Relaxed surfaces of Ta12MoO33 (C2)

Miller indices refer to the conventional cell with roughly a = 22.6 Å, b = 3.9 Å, c = 18.0 Å, beta = 123.4°. A slab's termination, or an adsorbate's site, needn't be the most stable one. Unless it was free, the lattice is the bulk crystal's, which may come from another functional.

A (10-1) slab (1 Mo, 33 O and 12 Ta atoms), relaxed in r2SCAN with the first 24 atoms held:
46
Lattice="3.821 0 0 0 19.4636 0 0 0 26.5622" pbc="T T F"
O 1.919 14.917 11.147
O 1.904 8.498 11.198
Ta 3.815 7.969 11.399
Ta 0.016 15.282 11.543
O 0.002 0.002 12.029
O 3.819 6.283 12.004
O 0.003 13.212 12.18
O 1.908 11.126 12.285
O 1.912 4.457 12.576
Ta 0.001 4.3 12.664
O 3.819 8.775 13.216
O 0 2.502 13.281
Mo 2.859 12.234 13.281
O 3.819 15.692 13.346
Ta 0.001 0.704 13.899
O 1.912 0.547 13.986
O 1.908 13.341 14.278
O 0.003 11.255 14.382
O 0.002 5.002 14.533
O 3.819 18.184 14.558
Ta 0.016 9.185 15.019
Ta 3.815 16.498 15.163
O 1.919 9.55 15.415
O 1.904 15.969 15.364
O 1.907 6.934 7.21
Ta 3.817 6.647 7.793
O 3.819 4.902 8.102
O 1.909 3.032 8.574
Ta 0.002 2.972 9.082
O 3.819 1.131 9.31
O 3.816 7.454 9.394
O 1.91 18.759 9.887
Ta 0 18.863 10.324
O 3.818 16.946 10.618
O 0.002 3.646 10.754
O 0.002 1.357 15.809
O 3.818 7.521 15.944
Ta 0 5.604 16.238
O 1.91 5.709 16.676
O 3.816 17.014 17.168
O 3.819 3.872 17.252
Ta 0.002 2.032 17.48
O 1.909 1.972 17.988
O 3.819 0.102 18.46
Ta 3.817 17.821 18.77
O 1.907 17.534 19.353

A (10-1) slab (1 Mo, 33 O and 12 Ta atoms), relaxed in r2SCAN with the first 25 atoms held:
46
Lattice="3.821 0 0 0 19.4636 0 0 0 26.5622" pbc="T T F"
O 1.907 6.934 5.96
Ta 3.817 6.647 6.543
O 3.819 4.902 6.852
O 1.909 3.032 7.324
Ta 0.002 2.972 7.832
O 3.819 1.131 8.06
O 3.816 7.454 8.144
O 1.91 18.759 8.637
Ta 0 18.863 9.074
O 3.818 16.946 9.368
O 0.002 3.646 9.504
O 1.904 8.498 9.948
O 1.919 14.917 9.897
Ta 3.815 7.969 10.149
Ta 0.016 15.282 10.293
O 0.002 0.002 10.779
O 3.819 6.283 10.754
O 0.003 13.212 10.93
O 1.908 11.126 11.035
O 1.912 4.457 11.326
Ta 0.001 4.3 11.414
O 0 2.502 12.031
O 3.819 8.775 11.966
Mo 2.859 12.234 12.031
O 3.819 15.692 12.096
O 1.909 0.536 12.706
Ta 0.005 0.738 12.665
O 1.852 13.299 12.907
O 3.808 5.022 13.24
O 3.722 11.187 13.348
O 3.82 18.229 13.368
Ta 0.011 9.29 13.719
Ta 0 16.536 13.868
O 1.909 16.152 14.104
O 1.863 9.424 14.171
O 3.809 1.4 14.539
O 3.76 7.549 14.673
Ta 3.793 5.681 14.945
O 1.871 5.713 15.397
O 3.813 16.938 15.901
O 3.786 3.897 15.977
Ta 3.8 2.08 16.223
O 1.886 1.996 16.746
O 3.801 0.075 17.117
Ta 3.807 17.807 17.475
O 1.896 17.532 18.068

A (10-1) slab with OH added as an adsorbate (1 H, 2 Mo, 67 O and 24 Ta atoms), relaxed in r2SCAN with the first 50 atoms held:
94
Lattice="7.6421 0 0 0 19.4636 0 0 0 26.5622" pbc="T T F"
O 1.907 6.934 5.96
O 5.728 6.934 5.96
Ta 3.817 6.647 6.543
Ta 7.638 6.647 6.543
O 3.819 4.902 6.852
O 7.64 4.902 6.852
O 1.909 3.032 7.324
O 5.73 3.032 7.324
Ta 0.002 2.972 7.832
Ta 3.823 2.972 7.832
O 3.819 1.131 8.06
O 7.64 1.131 8.06
O 3.816 7.454 8.144
O 7.637 7.454 8.144
O 1.91 18.759 8.637
O 5.731 18.759 8.637
Ta 0 18.863 9.074
Ta 3.821 18.863 9.074
O 3.818 16.946 9.368
O 7.64 16.946 9.368
O 0.002 3.646 9.504
O 3.823 3.646 9.504
O 1.904 8.498 9.948
O 5.725 8.498 9.948
O 1.919 14.917 9.897
O 5.74 14.917 9.897
Ta 3.815 7.969 10.149
Ta 7.636 7.969 10.149
Ta 0.016 15.282 10.293
Ta 3.837 15.282 10.293
O 0.002 0.002 10.779
O 3.823 0.002 10.779
O 3.819 6.283 10.754
O 7.64 6.283 10.754
O 0.003 13.212 10.93
O 3.824 13.212 10.93
O 1.908 11.126 11.035
O 5.729 11.126 11.035
O 1.912 4.457 11.326
O 5.733 4.457 11.326
Ta 0.001 4.3 11.414
Ta 3.823 4.3 11.414
O 0 2.502 12.031
O 3.821 2.502 12.031
O 3.819 8.775 11.966
O 7.64 8.775 11.966
Mo 2.859 12.234 12.031
Mo 6.68 12.234 12.031
O 3.819 15.692 12.096
O 7.64 15.692 12.096
O 1.911 0.556 12.714
O 5.734 0.556 12.711
Ta 0.005 0.72 12.673
Ta 3.826 0.728 12.657
O 1.831 13.273 12.903
O 5.65 13.272 12.904
O 3.805 5.047 13.247
O 7.627 5.019 13.25
O 3.824 18.264 13.347
O 3.709 11.179 13.379
O 7.526 11.165 13.369
O 0.001 18.249 13.39
Ta 3.82 9.294 13.715
Ta 7.639 9.272 13.721
Ta 3.824 16.56 13.862
Ta 0.004 16.564 13.956
O 1.909 16.145 14.054
O 5.732 16.148 14.065
O 1.865 9.398 14.167
O 5.687 9.395 14.169
O 3.816 1.553 14.472
O 7.632 1.374 14.569
O 3.764 7.6 14.74
O 7.589 7.556 14.705
Ta 7.611 5.629 14.965
Ta 3.79 5.694 14.951
O 1.869 5.784 15.382
O 5.698 5.789 15.38
O 3.797 16.956 15.795
O 0.003 16.952 15.94
O 7.605 3.937 15.986
O 3.793 4.056 16.043
Ta 3.807 2.159 16.171
Ta 7.628 2.025 16.258
O 5.7 2.138 16.682
O 1.9 2.155 16.673
O 3.782 0.284 16.924
O 7.638 0.255 17.291
Ta 3.791 17.985 17.296
Ta 7.584 17.875 17.573
O 2.027 17.729 17.922
O 5.605 17.755 17.878
O 7.607 17.014 19.301
H 0.843 16.839 19.649

A (10-1) slab with OH added as an adsorbate (1 H, 2 Mo, 67 O and 24 Ta atoms, net moment 1 μB), relaxed in HSE06+D4 with the first 50 atoms held:
94
Lattice="7.6421 0 0 0 19.4636 0 0 0 26.5622" pbc="T T F"
O 1.907 6.934 5.96
O 5.728 6.934 5.96
Ta 3.817 6.647 6.543
Ta 7.638 6.647 6.543
O 3.819 4.902 6.852
O 7.64 4.902 6.852
O 1.909 3.032 7.324
O 5.73 3.032 7.324
Ta 0.002 2.972 7.832
Ta 3.823 2.972 7.832
O 3.819 1.131 8.06
O 7.64 1.131 8.06
O 3.816 7.454 8.144
O 7.637 7.454 8.144
O 1.91 18.759 8.637
O 5.731 18.759 8.637
Ta 0 18.863 9.074
Ta 3.821 18.863 9.074
O 3.818 16.946 9.368
O 7.64 16.946 9.368
O 0.002 3.646 9.504
O 3.823 3.646 9.504
O 1.904 8.498 9.948
O 5.725 8.498 9.948
O 1.919 14.917 9.897
O 5.74 14.917 9.897
Ta 3.815 7.969 10.149
Ta 7.636 7.969 10.149
Ta 0.016 15.282 10.293
Ta 3.837 15.282 10.293
O 0.002 0.002 10.779
O 3.823 0.002 10.779
O 3.819 6.283 10.754
O 7.64 6.283 10.754
O 0.003 13.212 10.93
O 3.824 13.212 10.93
O 1.908 11.126 11.035
O 5.729 11.126 11.035
O 1.912 4.457 11.326
O 5.733 4.457 11.326
Ta 0.001 4.3 11.414
Ta 3.823 4.3 11.414
O 0 2.502 12.031
O 3.821 2.502 12.031
O 3.819 8.775 11.966
O 7.64 8.775 11.966
Mo 2.859 12.234 12.031
Mo 6.68 12.234 12.031
O 3.819 15.692 12.096
O 7.64 15.692 12.096
O 1.91 0.559 12.701
O 5.734 0.558 12.7
Ta 0.007 0.721 12.659
Ta 3.829 0.733 12.653
O 5.668 13.247 12.915
O 1.856 13.267 12.901
O 3.81 5.062 13.233
O 7.632 4.991 13.253
O 3.823 18.273 13.338
O 3.676 11.145 13.369
O 7.564 11.2 13.36
O 0.001 18.252 13.376
Ta 3.827 9.262 13.717
Ta 7.638 9.351 13.684
Ta 0.002 16.573 13.935
Ta 3.824 16.576 13.85
O 1.91 16.176 14.04
O 5.734 16.172 14.03
O 1.833 9.328 14.148
O 5.714 9.354 14.132
O 3.817 1.557 14.459
O 7.635 1.332 14.565
O 3.771 7.602 14.727
O 7.596 7.591 14.839
Ta 3.798 5.707 14.931
Ta 7.622 5.497 14.995
O 1.851 5.826 15.307
O 5.739 5.838 15.302
O 3.83 16.952 15.778
O 7.628 16.931 15.923
O 7.619 3.884 15.967
O 3.799 4.064 15.999
Ta 3.812 2.168 16.15
Ta 7.631 1.951 16.254
O 1.903 2.112 16.641
O 5.709 2.121 16.639
O 3.817 0.276 16.891
O 7.617 0.215 17.277
Ta 3.828 17.987 17.27
Ta 0.043 17.837 17.551
O 2.013 17.739 17.851
O 5.586 17.726 17.89
O 7.638 16.955 19.259
H 6.76 16.784 19.602

A (10-1) slab (2 Mo, 66 O and 24 Ta atoms), relaxed in HSE06+D4 with the first 50 atoms held:
92
Lattice="7.6421 0 0 0 19.4636 0 0 0 26.5622" pbc="T T F"
O 1.907 6.934 5.96
O 5.728 6.934 5.96
Ta 3.817 6.647 6.543
Ta 7.638 6.647 6.543
O 3.819 4.902 6.852
O 7.64 4.902 6.852
O 1.909 3.032 7.324
O 5.73 3.032 7.324
Ta 0.002 2.972 7.832
Ta 3.823 2.972 7.832
O 3.819 1.131 8.06
O 7.64 1.131 8.06
O 3.816 7.454 8.144
O 7.637 7.454 8.144
O 1.91 18.759 8.637
O 5.731 18.759 8.637
Ta 0 18.863 9.074
Ta 3.821 18.863 9.074
O 3.818 16.946 9.368
O 7.64 16.946 9.368
O 0.002 3.646 9.504
O 3.823 3.646 9.504
O 1.904 8.498 9.948
O 5.725 8.498 9.948
O 1.919 14.917 9.897
O 5.74 14.917 9.897
Ta 3.815 7.969 10.149
Ta 7.636 7.969 10.149
Ta 0.016 15.282 10.293
Ta 3.837 15.282 10.293
O 0.002 0.002 10.779
O 3.823 0.002 10.779
O 3.819 6.283 10.754
O 7.64 6.283 10.754
O 0.003 13.212 10.93
O 3.824 13.212 10.93
O 1.908 11.126 11.035
O 5.729 11.126 11.035
O 1.912 4.457 11.326
O 5.733 4.457 11.326
Ta 0.001 4.3 11.414
Ta 3.823 4.3 11.414
O 0 2.502 12.031
O 3.821 2.502 12.031
O 3.819 8.775 11.966
O 7.64 8.775 11.966
Mo 2.859 12.234 12.031
Mo 6.68 12.234 12.031
O 3.819 15.692 12.096
O 7.64 15.692 12.096
O 1.913 0.542 12.7
O 5.734 0.542 12.7
Ta 0.019 0.742 12.653
Ta 3.84 0.742 12.653
O 1.869 13.285 12.909
O 5.69 13.285 12.909
O 3.807 5.025 13.229
O 7.628 5.025 13.229
O 3.708 11.179 13.333
O 7.529 11.179 13.333
O -0.001 18.235 13.346
O 3.821 18.235 13.346
Ta 0.015 9.285 13.713
Ta 3.836 9.285 13.713
Ta 0 16.552 13.852
Ta 3.821 16.552 13.852
O 1.908 16.182 14.087
O 5.729 16.182 14.087
O 1.857 9.417 14.152
O 5.678 9.417 14.152
O 3.809 1.4 14.526
O 7.63 1.4 14.526
O 3.754 7.547 14.658
O 7.575 7.547 14.658
Ta 3.792 5.682 14.927
Ta 7.613 5.682 14.927
O 1.867 5.711 15.362
O 5.688 5.711 15.362
O 3.811 16.963 15.883
O 7.632 16.963 15.883
O 3.783 3.9 15.951
O 7.604 3.9 15.951
Ta 3.798 2.089 16.197
Ta 7.619 2.089 16.197
O 1.884 2.004 16.708
O 5.705 2.004 16.708
O 3.799 0.09 17.105
O 7.62 0.09 17.105
Ta 3.805 17.825 17.452
Ta 7.626 17.825 17.452
O 1.894 17.549 18.04
O 5.715 17.549 18.04
